Relaxed surfaces of KMoTaO6 (P4bm)

Miller indices refer to the conventional cell with roughly a = 7.8 Å, c = 8.0 Å. A slab's termination, or an adsorbate's site, needn't be the most stable one. Unless it was free, the lattice is the bulk crystal's, which may come from another functional.

A (001) slab (8 K, 8 Mo, 48 O and 8 Ta atoms), relaxed in r2SCAN+rVV10 with the first 32 atoms held:
72
Lattice="7.8302 0 0 0 7.8302 0 0 0 31.2973" pbc="T T F"
Ta 2.006 1.909 13.59
Ta 5.921 2.006 13.59
Ta 1.909 5.824 13.59
Ta 5.824 5.921 13.59
O 5.874 0.026 13.857
O 0.026 1.956 13.857
O 3.941 1.959 13.857
O 1.959 3.889 13.857
O 5.872 3.941 13.857
O 3.889 5.872 13.857
O 7.804 5.874 13.857
O 1.956 7.804 13.857
K 3.915 0 15.649
K 0 3.915 15.649
K 0 0 15.696
K 3.915 3.915 15.696
O 1.992 1.923 15.917
O 5.907 1.992 15.917
O 1.923 5.838 15.917
O 5.838 5.907 15.917
O 5.86 0.014 17.741
Mo 5.676 1.761 17.713
O 3.929 1.945 17.741
O 0.014 1.97 17.741
Mo 1.761 2.154 17.713
O 1.945 3.901 17.741
O 5.885 3.929 17.741
Mo 6.069 5.676 17.713
O 3.901 5.885 17.741
O 7.816 5.86 17.741
Mo 2.154 6.069 17.713
O 1.97 7.816 17.741
K 0 3.915 7.699
K 0 0 7.815
K 3.915 3.915 7.815
O 1.918 1.997 8.063
O 5.991 2.076 8.097
O 1.839 5.754 8.097
O 5.912 5.834 8.063
O 1.957 0.002 9.846
Mo 5.653 1.738 9.81
O 3.913 1.958 9.846
Mo 1.753 2.162 9.826
Mo 6.077 5.668 9.826
O 3.917 5.872 9.846
Mo 2.177 6.092 9.81
O 5.873 7.828 9.846
O 0.008 1.962 9.944
O 1.953 3.907 9.944
O 5.877 3.924 9.944
O 7.822 5.868 9.944
O 2.048 1.867 11.781
O 5.909 1.994 11.77
O 1.921 5.836 11.77
O 5.782 5.963 11.781
O 2.043 1.872 19.665
O 5.914 1.999 19.672
O 1.916 5.831 19.672
O 5.788 5.958 19.665
Ta 1.987 1.928 21.474
Ta 5.933 2.018 21.482
Ta 1.897 5.812 21.482
Ta 5.843 5.903 21.474
O 0.015 1.958 21.842
O 1.957 3.9 21.842
O 5.873 3.931 21.842
O 7.815 5.873 21.842
O 5.86 0.008 21.961
O 3.923 1.945 21.961
O 3.907 5.885 21.961
O 1.97 7.822 21.961
K 3.915 0 23.662

A (001) slab (8 K, 8 Mo, 48 O and 8 Ta atoms), relaxed in r2SCAN+rVV10 with the first 24 atoms held:
72
Lattice="7.8302 0 0 0 7.8302 0 0 0 29.5053" pbc="T T F"
O 2.025 1.89 11.729
O 5.94 2.025 11.729
O 1.89 5.805 11.729
O 5.805 5.94 11.729
Ta 2.006 1.909 13.59
Ta 5.921 2.006 13.59
Ta 1.909 5.824 13.59
Ta 5.824 5.921 13.59
O 5.874 0.026 13.857
O 0.026 1.956 13.857
O 3.941 1.959 13.857
O 1.959 3.889 13.857
O 5.872 3.941 13.857
O 3.889 5.872 13.857
O 7.804 5.874 13.857
O 1.956 7.804 13.857
K 3.915 0 15.649
K 0 3.915 15.649
K 0 0 15.696
K 3.915 3.915 15.696
O 1.992 1.923 15.917
O 5.907 1.992 15.917
O 1.923 5.838 15.917
O 5.838 5.907 15.917
K 3.915 0 7.776
K 0 3.915 7.776
K 0 0 7.88
K 3.915 3.915 7.88
O 2.017 1.898 8.05
O 5.932 2.017 8.05
O 1.898 5.813 8.05
O 5.813 5.932 8.05
Mo 5.69 1.775 9.842
Mo 1.775 2.14 9.842
Mo 6.056 5.69 9.842
Mo 2.14 6.056 9.842
O 5.864 0.013 9.856
O 3.928 1.949 9.856
O 0.013 1.967 9.856
O 1.949 3.902 9.856
O 5.882 3.928 9.856
O 3.902 5.882 9.856
O 7.817 5.864 9.856
O 1.967 7.817 9.856
O 5.862 0.019 17.741
Mo 5.681 1.766 17.716
O 3.934 1.947 17.741
O 0.019 1.968 17.741
Mo 1.766 2.149 17.716
O 1.947 3.896 17.741
O 5.883 3.934 17.741
Mo 6.064 5.681 17.716
O 3.896 5.883 17.741
O 7.811 5.862 17.741
Mo 2.149 6.064 17.716
O 1.968 7.811 17.741
O 2.041 1.874 19.595
O 5.957 2.041 19.595
O 1.874 5.789 19.595
O 5.789 5.957 19.595
Ta 2.045 1.87 21.446
Ta 5.96 2.045 21.446
Ta 1.87 5.785 21.446
Ta 5.785 5.96 21.446
O 5.87 0.022 21.785
O 0.022 1.96 21.785
O 3.937 1.955 21.785
O 1.955 3.893 21.785
O 5.875 3.937 21.785
O 3.893 5.875 21.785
O 7.808 5.87 21.785
O 1.96 7.808 21.785

A (210) slab (16 K, 16 Mo, 96 O and 16 Ta atoms), relaxed in r2SCAN+rVV10 with the first 44 atoms held:
144
Lattice="7.8687 0 0 0 17.509 0 0 0 29.5885" pbc="T T F"
Mo 1.978 6.04 12.432
K 7.782 0 13.043
O 2.006 4.395 13.048
O 5.99 4.4 13.031
K 7.83 8.754 13.043
O 2.006 13.114 13.039
O 5.99 13.109 13.056
Mo 1.978 11.469 13.655
Mo 1.978 2.363 13.831
O 0.182 2.673 13.934
O 3.862 2.717 13.949
Ta 5.723 2.691 13.94
O 2.006 6.986 13.912
O 5.99 6.993 13.895
O 5.99 15.745 13.896
O 2.006 15.763 13.901
O 0.182 11.365 13.965
O 3.862 11.351 14.009
Ta 5.723 11.359 13.984
O 2.006 0.882 14.777
O 5.99 0.899 14.784
K 7.782 5.253 14.794
O 2.006 9.623 14.812
O 5.99 9.606 14.805
K 7.83 14.007 14.794
O 3.862 7.788 15.64
Ta 5.723 7.814 15.648
O 0.182 16.649 15.623
O 3.862 16.664 15.579
Ta 5.723 16.655 15.605
O 2.006 3.519 15.677
O 5.99 3.512 15.693
O 0.182 7.833 15.654
O 2.006 12.251 15.688
O 5.99 12.269 15.692
Mo 1.978 8.143 15.758
Mo 1.978 16.546 15.933
K 7.83 1.751 16.545
O 2.006 6.11 16.54
K 7.782 10.505 16.545
O 2.006 14.901 16.55
O 5.99 14.905 16.533
O 5.99 6.105 16.558
Mo 1.978 4.465 17.157
O 2.459 4.786 7.414
K 7.502 15.984 7.439
K 7.602 10.466 7.48
O 6.687 13.348 7.543
O 1.348 13.98 7.538
O 5.027 4.746 7.59
O 3.881 13.205 8.342
O 7.856 4.126 8.462
O 1.834 8.733 8.611
O 1.787 17.147 8.641
Mo 1.796 4.096 8.791
O 6.046 8.887 8.802
Mo 2.123 13.208 8.838
O 6.026 17.459 8.832
Ta 5.967 4.149 8.925
Ta 5.677 13.078 8.964
O 2.219 2.367 9.11
O 1.575 11.553 9.056
K 7.703 7.034 9.224
O 5.447 2.519 9.567
O 6.086 11.4 9.561
Mo 1.901 0.607 10.021
O 2.016 5.103 10.219
Mo 1.938 9.283 10.231
O 3.768 9.858 10.301
O 3.727 0.598 10.413
Ta 5.657 0.685 10.402
O 0.178 0.987 10.385
O 5.988 5.341 10.369
Ta 5.657 9.572 10.419
O 1.868 14.06 10.363
O 6.157 14.174 10.374
O 0.198 9.672 10.512
O 2.046 7.79 11.179
O 5.929 7.893 11.342
K 7.848 12.218 11.33
O 1.853 16.62 11.337
K 7.84 3.406 11.432
O 5.951 16.602 11.444
O 0.193 6.123 12.067
O 3.863 6.093 12.068
O 3.831 14.775 12.063
O 2.012 1.798 12.181
O 5.98 1.809 12.225
Ta 5.71 6.145 12.191
O 2.025 10.548 12.176
O 5.973 10.556 12.228
Ta 5.694 14.859 12.23
O 0.15 14.791 12.253
Mo 1.912 15.107 12.277
O 6.022 8.723 17.339
Mo 1.949 12.937 17.309
Ta 5.726 4.325 17.427
O 3.877 4.428 17.427
O 1.975 8.726 17.412
O 0.172 13.187 17.395
Ta 5.723 13.194 17.351
O 5.972 17.417 17.376
O 2.023 17.49 17.38
O 0.166 4.405 17.479
O 3.861 13.229 17.48
K 7.862 7.056 18.135
O 5.854 2.55 18.157
O 1.991 11.383 18.269
O 6.027 11.438 18.258
K 0.028 15.848 18.335
O 2.083 2.792 18.354
O 3.819 9.583 19.077
Ta 5.735 9.758 19.123
O 0.308 0.812 19.204
Ta 5.578 0.963 19.204
O 2.047 5.366 19.22
O 0.203 9.638 19.219
O 6.058 13.934 19.207
O 1.926 13.962 19.248
O 3.688 0.588 19.335
O 5.791 5.061 19.303
Mo 1.967 1.396 19.424
Mo 1.986 9.813 19.445
O 6.032 7.878 19.906
O 6.146 16.726 20.124
O 2.148 7.987 20.423
O 5.879 1.778 20.744
Mo 1.825 6.212 20.725
Ta 6.117 6.245 20.71
Ta 5.668 15.037 20.659
O 5.809 10.354 20.826
O 2.083 10.665 20.912
K 7.579 12.134 20.902
Mo 2.124 14.683 20.879
O 1.309 16.21 20.898
O 1.924 1.99 21.019
O 0.085 6.054 21.278
O 3.884 14.967 21.333
K 7.668 0.579 22.046
O 2.721 5.528 21.966
O 6.745 14.541 21.951
O 5.073 6.4 22.121
O 1.511 13.63 22.066
K 4.197 8.912 22.199

A (110) slab (12 K, 12 Mo, 72 O and 12 Ta atoms), relaxed in r2SCAN+rVV10 with the first 44 atoms held:
108
Lattice="7.8687 0 0 0 11.0736 0 0 0 32.2073" pbc="T T F"
O 2.006 1.383 13.316
O 5.99 1.365 13.317
O 2.006 4.154 13.316
O 5.99 4.172 13.317
O 2.006 6.94 13.336
O 2.006 9.671 13.336
O 5.99 6.939 13.354
O 5.99 9.672 13.354
Mo 1.978 8.305 14.441
O 3.862 2.768 14.623
K 7.83 0 14.719
O 0.182 2.768 14.67
Ta 5.723 2.768 14.65
K 7.83 5.537 14.719
O 0.182 8.305 14.768
O 3.862 8.305 14.814
Ta 5.723 8.305 14.787
Mo 1.978 2.768 14.997
O 2.006 1.403 16.102
O 5.99 1.402 16.084
O 2.006 4.134 16.102
O 5.99 4.135 16.084
O 2.006 6.92 16.121
O 5.99 6.902 16.121
O 2.006 9.691 16.121
O 5.99 9.709 16.121
O 0.182 0.049 17.487
O 3.862 0.095 17.487
Ta 5.723 0.068 17.487
K 7.782 2.768 17.487
O 3.862 5.441 17.487
O 0.182 5.488 17.487
Ta 5.723 5.468 17.487
Mo 1.978 5.815 17.487
K 7.782 8.305 17.487
Mo 1.978 10.796 17.487
O 2.006 1.403 18.872
O 5.99 1.402 18.89
O 2.006 4.134 18.872
O 5.99 4.135 18.89
O 2.006 6.92 18.853
O 5.99 6.902 18.854
O 2.006 9.691 18.853
O 5.99 9.709 18.854
O 1.924 1.429 7.768
O 1.924 4.108 7.768
O 6.042 6.923 7.869
O 6.042 9.687 7.869
O 0.761 8.305 8.476
O 3.659 8.305 8.631
O 7.543 2.768 8.725
K 0.014 5.584 8.739
K 0.014 11.026 8.739
Mo 2.221 2.768 8.752
O 4.088 2.768 8.75
Ta 5.62 8.305 8.888
Ta 5.882 2.768 9.478
Mo 2.119 8.305 9.525
O 1.962 1.465 10.533
O 1.962 4.072 10.533
O 1.953 6.863 10.53
O 1.953 9.748 10.53
O 5.999 1.328 10.576
O 5.999 4.209 10.576
O 6.007 6.946 10.598
O 6.007 9.664 10.598
Mo 1.959 0.326 11.903
Mo 1.959 5.211 11.903
O 0.18 5.55 11.948
O 3.836 5.61 11.902
K 7.8 8.305 11.93
O 3.836 11.001 11.902
O 0.18 11.061 11.948
K 7.807 2.768 12.032
Ta 5.712 5.696 11.953
Ta 5.712 10.914 11.953
Mo 1.891 2.768 20.002
O 3.946 8.305 19.985
O 0.084 2.768 20.212
Ta 5.701 2.768 20.246
Ta 5.74 8.305 20.152
O 3.868 2.768 20.303
K 7.865 5.584 20.331
O 0.192 8.305 20.333
K 7.865 11.027 20.331
Mo 2.031 8.305 20.539
O 2.319 6.919 21.519
O 2.319 9.692 21.519
O 1.89 1.427 21.608
O 1.89 4.109 21.608
O 5.86 7.014 21.743
O 5.86 9.596 21.743
O 5.896 1.448 21.758
O 5.896 4.089 21.758
Ta 5.378 5.559 22.805
Ta 5.378 11.052 22.805
O 0.515 6.208 23.026
O 0.515 10.402 23.026
Mo 1.862 0.404 23.076
Mo 1.862 5.133 23.076
O 3.604 5.7 23.473
O 3.604 10.91 23.473
K 7.227 8.305 23.994
O 6.244 0.041 24.337
O 6.244 5.496 24.337
O 1.505 1.408 24.407
O 1.505 4.128 24.407
K 7.125 2.768 24.633

A (100) slab (8 K, 8 Mo, 48 O and 8 Ta atoms), relaxed in r2SCAN+rVV10 with the first 30 atoms held:
72
Lattice="7.8302 0 0 0 7.8687 0 0 0 31.2726" pbc="T T F"
Mo 1.761 1.978 13.482
O 5.907 0.182 13.644
O 5.94 3.862 13.611
Ta 5.921 5.723 13.63
O 1.992 0.182 13.713
O 0.014 2.006 13.666
O 3.929 2.006 13.691
O 2.025 3.862 13.746
Ta 2.006 5.723 13.727
O 0.026 5.99 13.68
O 3.941 5.99 13.678
Mo 5.676 1.978 13.875
O 5.86 2.006 15.622
O 5.874 5.99 15.61
K 0 7.83 15.636
K 3.915 7.782 15.636
O 1.97 2.006 15.65
O 1.956 5.99 15.662
Mo 2.154 1.978 17.397
O 5.805 3.862 17.526
Ta 5.824 5.723 17.545
O 1.923 0.182 17.628
O 5.838 0.182 17.559
O 3.901 2.006 17.581
O 7.816 2.006 17.606
Ta 1.909 5.723 17.642
O 3.889 5.99 17.595
O 7.804 5.99 17.593
O 1.89 3.862 17.661
Mo 6.069 1.978 17.79
K 4.043 7.84 7.417
O 2.03 1.94 7.71
O 5.841 6.101 7.757
Mo 2.128 1.926 9.405
O 5.773 3.818 9.384
O 5.8 0.351 9.521
Ta 5.858 5.752 9.48
O 3.798 6.033 9.542
O 0.019 5.963 9.632
O 1.921 0.11 9.693
O 3.886 2.013 9.67
O 1.929 3.903 9.679
O 7.825 2.076 9.76
Ta 1.92 5.737 9.934
Mo 6.076 2.064 9.981
O 1.944 2.002 11.743
O 5.888 2.035 11.71
O 1.965 5.959 11.743
O 5.855 5.994 11.687
K 7.794 7.793 11.67
K 3.945 7.854 11.663
O 5.892 1.998 19.535
O 5.892 5.966 19.524
O 1.921 2.043 19.568
O 1.958 5.999 19.578
K 0.044 7.8 19.6
K 3.893 7.849 19.609
Mo 1.8 2.057 21.301
Ta 5.921 5.707 21.328
O 5.921 3.871 21.547
O 5.934 0.126 21.568
O 3.917 2.009 21.642
O 0.059 2.05 21.627
O 2.011 0.291 21.684
O 4.042 5.997 21.695
O 7.782 6.01 21.709
O 2.066 3.849 21.818
Ta 2.056 5.798 21.795
Mo 5.675 1.916 21.876
O 1.934 6.101 23.521
O 5.895 1.949 23.558
K 0.071 7.846 23.765
